Relaxed structures from a DFT study of CpH adsorbed on Mo/Si-terminated tetragonal MoSi2(110)

They can include metastable forms and reference structures, such as a clean host or a free molecule. Learned potentials proposed many of the starting structures, and made any amorphous part.

A slab (C5H6Mo28Si56), relaxed in rev-vdW-DF2 with the first 42 atoms held:
95
Lattice="12.0174 0 0 -6.0044 10.4182 0 0 0 25" pbc="T T F"
Si 10.746 0.245 6
Mo 8.155 0.744 6
Si 5.564 1.243 6
Si 3.021 1.733 6
Mo 0.43 2.232 6
Si 9.857 2.732 6
Si 7.314 3.222 6
Mo 4.723 3.721 6
Si 2.132 4.22 6
Si -0.411 4.71 6
Mo -3.002 5.209 6
Si 6.424 5.708 6
Si 3.881 6.198 6
Mo 1.29 6.697 6
Si -1.301 7.197 6
Si -3.844 7.686 6
Mo 5.583 8.186 6
Si 2.992 8.685 6
Si 0.449 9.175 6
Mo -2.142 9.674 6
Si -4.733 10.173 6
Mo 0 0 8.274
Si 9.426 0.499 8.274
Si 6.884 0.989 8.274
Mo 4.293 1.488 8.274
Si 1.702 1.988 8.274
Si -0.841 2.477 8.274
Mo 8.585 2.977 8.274
Si 5.994 3.476 8.274
Si 3.451 3.966 8.274
Mo 0.86 4.465 8.274
Si -1.731 4.964 8.274
Si 7.744 5.454 8.274
Mo 5.153 5.953 8.274
Si 2.562 6.452 8.274
Si 0.019 6.942 8.274
Mo -2.572 7.441 8.274
Si 6.854 7.941 8.274
Si 4.312 8.431 8.274
Mo 1.721 8.93 8.274
Si -0.871 9.429 8.274
Si -3.413 9.919 8.274
Mo 8.156 0.743 10.505
Mo 0.434 2.236 10.511
Mo -3.002 5.21 10.508
Mo 1.289 6.705 10.505
Mo 5.583 8.197 10.512
Mo -2.143 9.657 10.498
Si 10.746 0.256 10.558
Si 5.56 1.228 10.574
Si 3.019 1.72 10.582
Si 9.864 2.731 10.558
Si 7.317 3.223 10.565
Si 2.126 4.23 10.564
Si -0.423 4.715 10.556
Si 6.427 5.726 10.589
Si 3.889 6.216 10.584
Si -1.298 7.193 10.56
Si -3.843 7.686 10.553
Si 2.993 8.69 10.557
Si 0.445 9.175 10.556
Si -4.726 10.178 10.553
Mo 4.722 3.741 10.664
Mo 0.006 0.019 12.7
Mo 4.281 1.382 12.721
Mo 8.603 2.965 12.695
Mo 0.834 4.493 12.692
Mo -2.574 7.425 12.703
Mo 1.72 8.925 12.708
Si 9.411 0.503 12.809
Si 6.917 0.973 12.789
Si 1.665 1.979 12.831
Si -0.82 2.497 12.815
Si -1.764 4.963 12.82
Si 7.756 5.46 12.817
Mo 5.202 6.114 12.84
Si 2.555 6.445 12.78
Si 0.044 6.947 12.811
Si 6.878 7.981 12.782
Si 4.311 8.497 12.798
Si -0.891 9.392 12.794
Si -3.403 9.897 12.793
Si 6.072 3.437 12.924
Si 3.293 3.891 12.944
C 3.997 4.042 14.746
C 5.403 3.404 14.761
C 4.284 5.516 14.915
H 5.411 2.381 15.185
C 5.66 5.715 15.173
H 3.505 6.207 15.247
H 7.364 4.3 15.312
H 3.306 3.619 15.5
C 6.289 4.389 15.551
H 6.032 6.644 15.608
H 6.185 4.231 16.643

A slab (C5H6Mo28Si56), relaxed in rev-vdW-DF2 with the first 42 atoms held:
95
Lattice="12.0174 0 0 -6.0044 10.4182 0 0 0 25" pbc="T T F"
Si 10.746 0.245 6
Mo 8.155 0.744 6
Si 5.564 1.243 6
Si 3.021 1.733 6
Mo 0.43 2.232 6
Si 9.857 2.732 6
Si 7.314 3.222 6
Mo 4.723 3.721 6
Si 2.132 4.22 6
Si -0.411 4.71 6
Mo -3.002 5.209 6
Si 6.424 5.708 6
Si 3.881 6.198 6
Mo 1.29 6.697 6
Si -1.301 7.197 6
Si -3.844 7.686 6
Mo 5.583 8.186 6
Si 2.992 8.685 6
Si 0.449 9.175 6
Mo -2.142 9.674 6
Si -4.733 10.173 6
Mo 0 0 8.274
Si 9.426 0.499 8.274
Si 6.884 0.989 8.274
Mo 4.293 1.488 8.274
Si 1.702 1.988 8.274
Si -0.841 2.477 8.274
Mo 8.585 2.977 8.274
Si 5.994 3.476 8.274
Si 3.451 3.966 8.274
Mo 0.86 4.465 8.274
Si -1.731 4.964 8.274
Si 7.744 5.454 8.274
Mo 5.153 5.953 8.274
Si 2.562 6.452 8.274
Si 0.019 6.942 8.274
Mo -2.572 7.441 8.274
Si 6.854 7.941 8.274
Si 4.312 8.431 8.274
Mo 1.721 8.93 8.274
Si -0.871 9.429 8.274
Si -3.413 9.919 8.274
Mo 8.153 0.75 10.509
Mo 0.43 2.243 10.511
Mo 4.718 3.703 10.497
Mo 9.013 5.21 10.511
Mo 1.293 6.7 10.504
Mo -2.138 9.677 10.505
Si 10.748 0.264 10.586
Si 5.568 1.24 10.558
Si 3.018 1.733 10.553
Si 9.853 2.738 10.558
Si 7.308 3.22 10.556
Si 2.137 4.224 10.555
Si -0.413 4.719 10.559
Si 6.423 5.691 10.581
Si 3.881 6.184 10.573
Si -1.289 7.195 10.553
Si -3.835 7.692 10.564
Si 2.991 8.691 10.564
Si 0.442 9.18 10.561
Si -4.735 10.192 10.585
Mo 5.591 8.205 10.664
Mo 4.285 1.467 12.699
Mo 8.576 2.979 12.711
Mo 0.862 4.484 12.704
Mo 5.131 5.846 12.717
Mo -2.539 7.443 12.691
Mo 1.707 8.943 12.693
Mo 0.008 0.167 12.838
Si 9.418 0.514 12.813
Si 6.91 0.986 12.816
Si 1.723 2.035 12.79
Si -0.85 2.53 12.787
Si 5.964 3.432 12.793
Si 3.459 3.94 12.797
Si -1.75 4.971 12.81
Si 7.777 5.434 12.828
Si 2.529 6.454 12.79
Si 0.044 6.962 12.808
Si -0.893 9.434 12.821
Si -3.411 9.909 12.783
Si 6.97 7.819 12.945
Si 4.224 8.413 12.923
C 6.372 8.22 14.749
C 4.83 8.144 14.762
C -5.369 9.696 14.918
H 4.445 7.197 15.186
C 5.44 10.388 15.17
H 3.335 9.699 15.305
H -4.392 10.052 15.254
H 6.859 7.574 15.504
C 4.367 9.387 15.548
H 11.439 0.972 15.602
H 4.402 9.204 16.641

A slab (C5H6Mo28Si56), relaxed in rev-vdW-DF2 with the first 42 atoms held:
95
Lattice="12.0174 0 0 -6.0044 10.4182 0 0 0 25" pbc="T T F"
Si 10.746 0.245 6
Mo 8.155 0.744 6
Si 5.564 1.243 6
Si 3.021 1.733 6
Mo 0.43 2.232 6
Si 9.857 2.732 6
Si 7.314 3.222 6
Mo 4.723 3.721 6
Si 2.132 4.22 6
Si -0.411 4.71 6
Mo -3.002 5.209 6
Si 6.424 5.708 6
Si 3.881 6.198 6
Mo 1.29 6.697 6
Si -1.301 7.197 6
Si -3.844 7.686 6
Mo 5.583 8.186 6
Si 2.992 8.685 6
Si 0.449 9.175 6
Mo -2.142 9.674 6
Si -4.733 10.173 6
Mo 0 0 8.274
Si 9.426 0.499 8.274
Si 6.884 0.989 8.274
Mo 4.293 1.488 8.274
Si 1.702 1.988 8.274
Si -0.841 2.477 8.274
Mo 8.585 2.977 8.274
Si 5.994 3.476 8.274
Si 3.451 3.966 8.274
Mo 0.86 4.465 8.274
Si -1.731 4.964 8.274
Si 7.744 5.454 8.274
Mo 5.153 5.953 8.274
Si 2.562 6.452 8.274
Si 0.019 6.942 8.274
Mo -2.572 7.441 8.274
Si 6.854 7.941 8.274
Si 4.312 8.431 8.274
Mo 1.721 8.93 8.274
Si -0.871 9.429 8.274
Si -3.413 9.919 8.274
Mo 8.153 0.731 10.5
Mo 0.431 2.232 10.508
Mo 4.726 3.722 10.508
Mo 1.292 6.698 10.504
Mo 5.581 8.193 10.508
Mo -2.144 9.681 10.515
Si 10.74 0.246 10.559
Si 5.57 1.247 10.557
Si 3.021 1.741 10.562
Si 9.854 2.72 10.57
Si 7.314 3.213 10.572
Si 2.144 4.217 10.554
Si -0.409 4.717 10.568
Mo -2.999 5.229 10.637
Si 6.426 5.718 10.569
Si 3.87 6.202 10.558
Si -1.305 7.21 10.584
Si -3.837 7.698 10.583
Si 2.995 8.681 10.559
Si 0.448 9.173 10.551
Si -4.734 10.178 10.558
Mo 12.013 0.004 12.711
Mo 4.297 1.496 12.709
Mo 8.569 2.877 12.713
Mo 0.888 4.461 12.687
Mo 5.133 5.975 12.689
Mo 1.714 8.91 12.7
Si 9.391 0.449 12.801
Si 6.898 0.954 12.8
Si 1.682 1.993 12.811
Si -0.815 2.457 12.8
Si 5.963 3.465 12.805
Si 3.48 3.982 12.815
Si 2.529 6.454 12.824
Si 0.026 6.935 12.79
Mo -2.549 7.577 12.839
Si 6.845 7.944 12.791
Si 4.339 8.429 12.814
Si -0.851 9.452 12.784
Si -3.42 9.959 12.796
Si -1.649 4.844 12.983
Si 7.623 5.368 12.984
C -1.794 5.226 14.897
C 7.902 5.671 14.897
C -1.987 6.731 14.979
C -3.38 6.997 14.979
H 8.71 3.613 15.168
H -0.881 4.853 15.388
H 6.915 5.661 15.389
H -1.257 7.392 15.45
H -3.814 7.882 15.448
C 8.913 4.671 15.465
H 8.919 4.702 16.573

A slab (C5H6Mo28Si56), relaxed in rev-vdW-DF2 with the first 42 atoms held:
95
Lattice="12.0174 0 0 -6.0044 10.4182 0 0 0 25" pbc="T T F"
Si 10.746 0.245 6
Mo 8.155 0.744 6
Si 5.564 1.243 6
Si 3.021 1.733 6
Mo 0.43 2.232 6
Si 9.857 2.732 6
Si 7.314 3.222 6
Mo 4.723 3.721 6
Si 2.132 4.22 6
Si -0.411 4.71 6
Mo -3.002 5.209 6
Si 6.424 5.708 6
Si 3.881 6.198 6
Mo 1.29 6.697 6
Si -1.301 7.197 6
Si -3.844 7.686 6
Mo 5.583 8.186 6
Si 2.992 8.685 6
Si 0.449 9.175 6
Mo -2.142 9.674 6
Si -4.733 10.173 6
Mo 0 0 8.274
Si 9.426 0.499 8.274
Si 6.884 0.989 8.274
Mo 4.293 1.488 8.274
Si 1.702 1.988 8.274
Si -0.841 2.477 8.274
Mo 8.585 2.977 8.274
Si 5.994 3.476 8.274
Si 3.451 3.966 8.274
Mo 0.86 4.465 8.274
Si -1.731 4.964 8.274
Si 7.744 5.454 8.274
Mo 5.153 5.953 8.274
Si 2.562 6.452 8.274
Si 0.019 6.942 8.274
Mo -2.572 7.441 8.274
Si 6.854 7.941 8.274
Si 4.312 8.431 8.274
Mo 1.721 8.93 8.274
Si -0.871 9.429 8.274
Si -3.413 9.919 8.274
Mo 8.148 0.715 10.548
Mo 0.429 2.234 10.511
Mo 4.719 3.722 10.507
Mo 9.011 5.207 10.507
Mo 1.299 6.727 10.548
Mo 5.581 8.188 10.517
Mo -2.134 9.671 10.528
Si 10.751 0.25 10.554
Si 5.556 1.247 10.555
Si 3.014 1.74 10.562
Si 9.856 2.733 10.57
Si 7.311 3.224 10.564
Si 2.13 4.221 10.568
Si -0.414 4.705 10.565
Si 6.428 5.702 10.558
Si 3.885 6.195 10.556
Si -1.307 7.193 10.553
Si -3.851 7.683 10.566
Si 2.992 8.685 10.568
Si 0.465 9.172 10.62
Si -4.724 10.178 10.563
Mo 0.004 0.008 12.693
Mo 4.284 1.497 12.702
Mo 8.573 2.949 12.711
Mo 0.861 4.495 12.712
Mo 5.161 5.953 12.695
Mo -2.577 7.425 12.698
Si 9.467 0.547 12.814
Si 6.851 1.073 12.794
Si 1.663 2.002 12.828
Si -0.802 2.48 12.849
Si 5.954 3.497 12.823
Si 3.476 3.957 12.836
Si -1.786 4.949 12.83
Si 7.772 5.446 12.823
Si 2.586 6.398 12.82
Si -0.04 6.87 12.79
Si 4.397 8.419 12.788
Si -0.957 9.442 12.83
Si 6.842 7.951 12.85
Si -3.404 9.91 12.851
Mo 1.74 8.929 13.093
C 2.157 7.683 15.124
C 2.609 9.915 15.121
C 0.9 8.37 15.166
H 4.237 8.422 15.22
C 1.184 9.772 15.167
H 6.452 0.142 15.313
H 9.083 0.47 15.285
H 2.208 6.605 15.292
H -0.085 7.93 15.31
C 3.231 8.628 15.627
H 3.327 8.611 16.735

A slab (C5H6Mo28Si56), relaxed in rev-vdW-DF2 with the first 42 atoms held:
95
Lattice="12.0174 0 0 -6.0044 10.4182 0 0 0 25" pbc="T T F"
Si 10.746 0.245 6
Mo 8.155 0.744 6
Si 5.564 1.243 6
Si 3.021 1.733 6
Mo 0.43 2.232 6
Si 9.857 2.732 6
Si 7.314 3.222 6
Mo 4.723 3.721 6
Si 2.132 4.22 6
Si -0.411 4.71 6
Mo -3.002 5.209 6
Si 6.424 5.708 6
Si 3.881 6.198 6
Mo 1.29 6.697 6
Si -1.301 7.197 6
Si -3.844 7.686 6
Mo 5.583 8.186 6
Si 2.992 8.685 6
Si 0.449 9.175 6
Mo -2.142 9.674 6
Si -4.733 10.173 6
Mo 0 0 8.274
Si 9.426 0.499 8.274
Si 6.884 0.989 8.274
Mo 4.293 1.488 8.274
Si 1.702 1.988 8.274
Si -0.841 2.477 8.274
Mo 8.585 2.977 8.274
Si 5.994 3.476 8.274
Si 3.451 3.966 8.274
Mo 0.86 4.465 8.274
Si -1.731 4.964 8.274
Si 7.744 5.454 8.274
Mo 5.153 5.953 8.274
Si 2.562 6.452 8.274
Si 0.019 6.942 8.274
Mo -2.572 7.441 8.274
Si 6.854 7.941 8.274
Si 4.312 8.431 8.274
Mo 1.721 8.93 8.274
Si -0.871 9.429 8.274
Si -3.413 9.919 8.274
Mo 8.155 0.743 10.514
Mo 0.435 2.248 10.534
Mo 4.725 3.72 10.518
Mo -3.004 5.211 10.516
Mo 1.287 6.682 10.528
Mo 5.583 8.185 10.515
Mo -2.141 9.674 10.512
Si 10.746 0.246 10.569
Si 5.567 1.241 10.568
Si 3.024 1.733 10.569
Si 9.855 2.729 10.565
Si 7.314 3.22 10.569
Si 2.129 4.217 10.583
Si -0.408 4.713 10.58
Si 6.427 5.71 10.572
Si 3.884 6.199 10.565
Si -1.302 7.198 10.567
Si -3.846 7.689 10.568
Si 2.992 8.685 10.566
Si 0.449 9.175 10.564
Si -4.734 10.172 10.566
Mo 0.001 0.009 12.719
Mo 4.297 1.485 12.72
Mo 8.59 2.977 12.717
Mo 5.151 5.954 12.719
Mo -2.576 7.447 12.719
Mo 1.717 8.919 12.713
Si 9.405 0.5 12.827
Si 6.914 0.984 12.826
Si 1.691 1.947 12.824
Si -0.822 2.478 12.825
Si 5.977 3.477 12.832
Si 3.498 3.97 12.806
Mo 0.856 4.474 12.844
Si -1.769 4.964 12.798
Si 7.771 5.454 12.84
Si 2.542 6.463 12.811
Si 0.023 6.978 12.824
Si 6.824 7.948 12.826
Si 4.332 8.429 12.826
Si -0.891 9.433 12.823
Si -3.388 9.914 12.823
C 0.355 3.988 15.223
C 1.379 4.965 15.226
H 2.442 4.73 15.306
H 0.573 2.93 15.361
H -1.824 4.481 15.358
C 0.816 6.21 15.773
H 1.372 7.145 15.848
C -0.866 4.589 15.904
C -0.469 6.017 16.143
H -1.143 6.775 16.543
H -1.028 4.064 16.867
